Relaxed surfaces of TaGa2 (Cmmm)

Miller indices refer to the conventional cell with roughly a = 12.7 Å, b = 3.8 Å, c = 3.9 Å. A slab's termination, or an adsorbate's site, needn't be the most stable one. Unless it was free, the lattice is the bulk crystal's, which may come from another functional.

A (311) slab (20 Ga and 10 Ta atoms), relaxed in r2SCAN:
30
Lattice="5.407 0 0 -1.3532 7.703 0 0 0 24.3921" pbc="T T F"
Ga -0.076 2.437 7.331
Ga 1.261 5.118 7.343
Ga 3.949 5.086 7.298
Ga 3.923 0.118 7.404
Ta 2.597 2.699 7.832
Ta -0.155 7.551 7.794
Ga 2.724 0.8 9.83
Ga 4.039 3.548 9.824
Ta 2.672 5.943 9.832
Ga 1.3 3.577 9.858
Ta -0.015 1.105 9.99
Ga -0.011 6.163 10.013
Ta -0.033 4.352 12.032
Ga 4.08 6.983 12.106
Ga 1.354 2.01 12.196
Ga 4.058 2.01 12.196
Ga 2.682 4.74 12.287
Ta 1.388 7.371 12.36
Ta 2.723 2.915 14.402
Ga 1.366 5.56 14.379
Ga 1.408 0.443 14.534
Ga 4.076 0.472 14.568
Ga -0.016 3.22 14.562
Ta 4.09 5.78 14.561
Ta 0.111 1.32 16.56
Ta 1.51 4.172 16.598
Ga 4.192 3.902 16.988
Ga 0.094 6.605 17.049
Ga 2.785 1.583 17.061
Ga 2.814 6.637 17.094

A (511) slab (48 Ga and 24 Ta atoms), relaxed in r2SCAN:
72
Lattice="5.407 0 0 2.6987 18.8225 0 0 0 26.1879" pbc="T T F"
Ga 5.174 0.765 7.221
Ga 2.686 0.713 7.262
Ga 3.934 3.077 8.047
Ga 5.25 12.292 8.08
Ta 1.217 2.745 8.36
Ta 2.541 12.214 8.394
Ga 6.611 14.636 8.445
Ga 5.351 5.259 8.521
Ga 1.282 7.699 9
Ga 3.997 7.654 9.044
Ta 3.889 14.668 9.041
Ga 2.592 17.056 9.043
Ga 5.286 17.056 8.986
Ta 2.596 5.309 9.084
Ta 3.988 0.474 9.856
Ta 5.357 9.94 9.896
Ga 2.657 10.004 9.853
Ga 1.294 0.703 10.065
Ga 4.07 12.378 10.545
Ga 2.737 2.98 10.564
Ta 6.757 12.734 10.735
Ta 5.4 3.316 10.793
Ga 4.025 5.656 11.241
Ga 2.651 15.1 11.23
Ga 5.388 15.077 11.162
Ga 1.289 5.689 11.252
Ta 2.666 7.941 11.719
Ta 4.027 17.357 11.68
Ga 5.372 8.173 11.934
Ga 6.733 17.6 11.961
Ga 5.414 0.981 12.34
Ga 6.801 10.38 12.279
Ta 4.076 10.665 12.628
Ta 2.717 1.28 12.687
Ga 1.36 3.604 13.116
Ga 4.062 3.585 13.116
Ga 2.694 12.981 13.071
Ga 5.399 12.999 13.072
Ta 6.744 15.304 13.501
Ta 5.385 5.919 13.56
Ga 4.047 15.603 13.848
Ga 2.659 6.205 13.909
Ga 5.427 17.807 14.227
Ga 4.089 8.412 14.254
Ta 1.388 8.643 14.468
Ta 2.725 18.05 14.508
Ga 2.765 10.896 14.936
Ga 5.436 10.929 14.946
Ga 1.402 1.484 14.958
Ga 4.072 1.508 15.026
Ta 4.06 13.269 15.395
Ta 2.704 3.851 15.452
Ga 5.391 4.207 15.643
Ga 6.724 13.605 15.624
Ga 2.76 15.882 16.123
Ga 1.397 6.581 16.335
Ta 4.103 6.645 16.292
Ta 5.472 16.11 16.332
Ta 5.572 1.917 17.147
Ga 5.463 8.93 17.144
Ta 6.864 11.275 17.104
Ga 4.161 18.351 17.145
Ga 2.772 8.886 17.188
Ga 6.873 18.351 17.202
Ga 2.85 1.949 17.743
Ga 4.11 11.326 17.667
Ta 1.513 4.37 17.794
Ta 2.836 13.84 17.828
Ga 4.211 4.292 18.108
Ga 5.527 13.508 18.141
Ga 6.775 15.872 18.926
Ga 4.287 15.819 18.966

A (100) slab (8 Ga and 4 Ta atoms), relaxed in r2SCAN with the first 4 atoms held:
12
Lattice="3.8227 0 0 0 3.824 0 0 0 26.0982" pbc="T T F"
Ga 0 0 12.099
Ga 1.911 1.912 12.099
Ta 1.911 0 13.999
Ga 0 1.912 14.498
Ga 1.911 1.912 7.67
Ta 0 0 7.962
Ga 0 1.912 9.866
Ta 1.911 0 10.137
Ga 1.911 1.912 16.298
Ta 0 0 16.634
Ga 0 1.912 18.632
Ga 1.911 0 18.678

A (511) slab (24 Ga and 12 Ta atoms), relaxed in r2SCAN with the first 15 atoms held:
36
Lattice="5.407 0 0 1.3494 9.4112 0 0 0 25.7641" pbc="T T F"
Ta 5.407 3.235 10.789
Ga 1.351 5.528 11.213
Ga 4.055 5.528 11.213
Ta 2.703 7.821 11.636
Ga 5.406 8.168 11.994
Ga 5.408 0.947 12.312
Ta 2.704 1.294 12.67
Ga 1.352 3.587 13.094
Ga 4.056 3.587 13.094
Ta 5.407 5.88 13.518
Ga 2.703 6.226 13.876
Ga 4.055 8.417 14.193
Ta 1.351 8.763 14.551
Ga 1.353 1.645 14.975
Ga 4.057 1.645 14.975
Ga 2.71 0.611 7.24
Ga 5.196 0.661 7.192
Ga 3.955 2.966 8.007
Ta 1.23 2.643 8.331
Ga 5.37 5.171 8.481
Ta 2.618 5.195 9.026
Ga 1.295 7.568 9.047
Ga 3.998 7.558 9.005
Ta 4.006 0.384 9.84
Ga 1.311 0.615 10.061
Ga 2.75 2.891 10.517
Ta 2.672 3.965 15.443
Ga 5.365 4.264 15.644
Ga 1.403 6.656 16.306
Ta 4.112 6.719 16.298
Ga 5.456 9.045 17.145
Ta 5.526 1.985 17.16
Ga 2.775 8.991 17.181
Ga 2.805 2.043 17.731
Ta 1.476 4.465 17.792
Ga 4.177 4.377 18.096

A (711) slab (28 Ga and 14 Ta atoms), relaxed in r2SCAN:
42
Lattice="5.407 0 0 -1.3551 11.5076 0 0 0 25.6228" pbc="T T F"
Ga 2.571 5.384 7.768
Ga 1.259 0.845 8.032
Ga 4.104 0.901 8.011
Ta -0.132 5.228 8.078
Ga 3.921 7.592 8.469
Ta 1.193 7.529 9.08
Ga -0.028 2.897 9.335
Ta 2.66 2.886 9.261
Ga -0.061 9.886 9.396
Ga 2.619 9.866 9.414
Ga 1.367 5.123 10.274
Ta 4.055 5.354 10.469
Ta -0.035 0.405 10.623
Ga 2.662 0.668 10.845
Ga -0.082 7.639 11.308
Ga 2.666 7.598 11.273
Ga 4.092 2.759 11.669
Ta 1.37 3.035 12.006
Ta 1.325 9.773 12.113
Ga 4.038 9.924 12.443
Ga 0.001 5.231 12.811
Ga 2.704 5.231 12.811
Ga 1.371 0.538 13.18
Ta 4.084 0.69 13.509
Ta 4.039 7.427 13.617
Ga 1.317 7.704 13.954
Ga 0.084 2.823 14.315
Ga 2.743 2.865 14.35
Ga 2.747 9.795 14.778
Ta 0.037 10.058 15
Ta 1.354 5.109 15.154
Ga 4.042 5.34 15.348
Ga 0.063 0.577 16.227
Ga 2.79 0.597 16.209
Ga 0.03 7.566 16.288
Ta 2.749 7.577 16.361
Ta 4.216 2.934 16.543
Ga 1.488 2.87 17.154
Ta 0.133 5.234 17.544
Ga 1.305 9.562 17.612
Ga 4.15 9.618 17.591
Ga 2.838 5.079 17.855

A (100) slab (8 Ga and 4 Ta atoms), relaxed in r2SCAN:
12
Lattice="3.8227 0 0 0 3.824 0 0 0 26.2459" pbc="T T F"
Ga 0 1.912 7.422
Ta 1.911 0 7.989
Ga 0 0 9.84
Ga 1.911 1.912 9.838
Ta 1.911 0 11.755
Ga 0 1.912 12.253
Ga 1.911 1.912 13.993
Ta 0 0 14.491
Ga 1.911 0 16.406
Ga 0 1.912 16.408
Ta 0 0 18.257
Ga 1.911 1.912 18.824

A (711) slab (28 Ga and 14 Ta atoms), relaxed in r2SCAN:
42
Lattice="5.407 0 0 -1.3551 11.5076 0 0 0 26.5372" pbc="T T F"
Ga 1.3 5.526 7.681
Ta 4.016 5.546 8.19
Ga 2.63 7.845 8.503
Ga -0.064 7.851 8.518
Ga 4.029 2.975 9.051
Ta 1.318 3.311 9.521
Ga 3.949 10.115 9.544
Ta 1.256 9.802 9.867
Ga 1.306 0.663 10.114
Ga 2.667 5.45 10.328
Ga -0.028 5.452 10.322
Ta 3.964 0.864 10.862
Ta 4.017 7.631 11.164
Ga 1.336 7.697 11.391
Ga -0.057 3.021 11.747
Ga 2.661 3.042 11.79
Ga 2.734 9.925 12.131
Ta -0.009 10.112 12.376
Ta 1.317 5.259 12.615
Ga 4.025 5.463 12.9
Ga 0.003 0.785 13.269
Ga 2.706 0.785 13.269
Ga 0.032 7.616 13.637
Ta 2.741 7.82 13.922
Ta 4.066 2.967 14.161
Ga 1.324 3.153 14.406
Ga 1.397 10.036 14.747
Ga 4.114 10.058 14.79
Ga 2.721 5.382 15.146
Ta 0.04 5.447 15.373
Ta 1.448 0.707 15.675
Ga 1.39 7.629 16.21
Ga 4.085 7.626 16.215
Ga 4.106 0.908 16.423
Ta 2.801 3.276 16.67
Ga 0.109 2.964 16.993
Ta 2.739 9.767 17.016
Ga 0.029 10.103 17.486
Ga 1.428 5.234 18.034
Ga 4.122 5.228 18.019
Ta 0.041 7.532 18.347
Ga 2.758 7.553 18.856

A (11 1 1) slab (40 Ga and 20 Ta atoms), relaxed in r2SCAN:
60
Lattice="5.407 0 0 -1.357 16.2476 0 0 0 25.8283" pbc="T T F"
Ga 1.348 3.43 7.688
Ga 2.665 8.147 7.935
Ga 0.098 8.249 7.918
Ta 4.069 3.314 8.179
Ga 3.94 12.554 8.431
Ga 4.036 0.677 8.597
Ta 1.261 12.341 8.733
Ga 2.723 5.541 8.801
Ga 0.006 5.518 8.882
Ta 1.327 1.01 9.109
Ga -0.132 14.557 9.241
Ta 4.031 9.956 9.486
Ga 1.356 9.898 9.61
Ta 2.547 14.577 10.02
Ga -0.008 2.944 10.319
Ga 2.676 2.962 10.291
Ta 1.376 7.29 10.413
Ga 4.071 7.504 10.649
Ga 2.722 11.966 10.929
Ta 0.005 12.138 11.134
Ga 5.355 0.33 11.253
Ga 2.659 0.373 11.276
Ta 4.042 4.922 11.476
Ga 1.34 5.012 11.815
Ga 0.055 9.436 11.847
Ta 2.751 9.588 12.278
Ga 4 14.119 12.335
Ga 1.269 14.165 12.341
Ta 1.335 2.35 12.549
Ga 4.028 2.554 12.922
Ga 2.732 6.934 12.906
Ta 0.018 7.138 13.279
Ga 1.404 11.617 13.494
Ga 4.134 11.57 13.487
Ta 2.653 16.148 13.551
Ga 1.298 0.052 13.981
Ga 0.013 4.476 14.013
Ta 2.719 4.566 14.352
Ga 4.101 9.115 14.552
Ga 1.405 9.158 14.575
Ta -0.008 13.598 14.694
Ga 2.681 13.769 14.899
Ga 2.689 1.984 15.179
Ta -0.023 2.198 15.415
Ga 1.361 6.544 15.509
Ga 4.084 6.526 15.537
Ta 2.856 11.159 15.808
Ga 4.047 15.838 16.218
Ta 1.372 15.78 16.342
Ga 0.129 11.179 16.587
Ta 0.026 8.478 16.72
Ga 1.347 3.969 16.947
Ga 4.037 3.947 17.027
Ta 4.142 13.394 17.095
Ga 2.724 8.811 17.231
Ga 1.463 13.182 17.397
Ta 2.691 6.174 17.649
Ga 1.255 1.239 17.91
Ga 4.095 1.341 17.894
Ga 0.005 6.058 18.14

A (911) slab (36 Ga and 18 Ta atoms), relaxed in r2SCAN:
54
Lattice="5.407 0 0 1.3475 13.8165 0 0 0 25.6503" pbc="T T F"
Ga 4.147 0.04 7.558
Ga 2.644 13.751 7.599
Ga 2.556 4.343 7.732
Ga 1.35 9.037 7.713
Ta 5.292 4.171 8.05
Ta 4.071 9.005 8.193
Ga 3.874 6.382 8.495
Ga 2.706 11.237 8.698
Ga 5.398 11.234 8.756
Ta 2.672 1.845 9.021
Ga 5.401 1.814 9.147
Ta 1.14 6.551 9.149
Ta 1.35 13.103 10.149
Ga 1.367 3.983 10.242
Ga 2.643 8.682 10.279
Ga 5.392 8.733 10.339
Ga 4.052 13.317 10.386
Ta 4.062 4.14 10.462
Ga 4.09 1.516 11.422
Ga 2.651 6.242 11.438
Ta 4.013 10.79 11.384
Ga 5.341 6.287 11.507
Ga 1.314 10.921 11.699
Ta 1.382 1.726 11.848
Ta 1.356 8.308 12.593
Ga 2.712 12.924 12.653
Ga 2.704 3.828 12.825
Ga 5.408 3.828 12.825
Ga 4.044 8.549 12.997
Ta 5.401 13.164 13.057
Ta 4.027 5.931 13.802
Ga 5.442 10.552 13.951
Ga 5.475 1.369 14.143
Ga 2.758 1.414 14.212
Ga 1.319 6.14 14.229
Ta 2.743 10.683 14.266
Ta 1.347 3.516 15.188
Ga 2.705 8.156 15.264
Ga 1.364 12.74 15.312
Ga 4.042 3.673 15.408
Ga 4.114 12.791 15.372
Ta 5.406 8.37 15.502
Ta 4.268 1.105 16.502
Ga 5.415 5.843 16.504
Ta 2.737 5.812 16.629
Ga 1.358 10.239 16.894
Ga 4.05 10.235 16.952
Ga 1.535 1.274 17.156
Ta 2.685 12.468 17.458
Ta 5.524 3.485 17.6
Ga 2.852 3.314 17.918
Ga 5.406 12.436 17.937
Ga 1.262 7.616 18.092
Ga 4.112 7.722 18.051
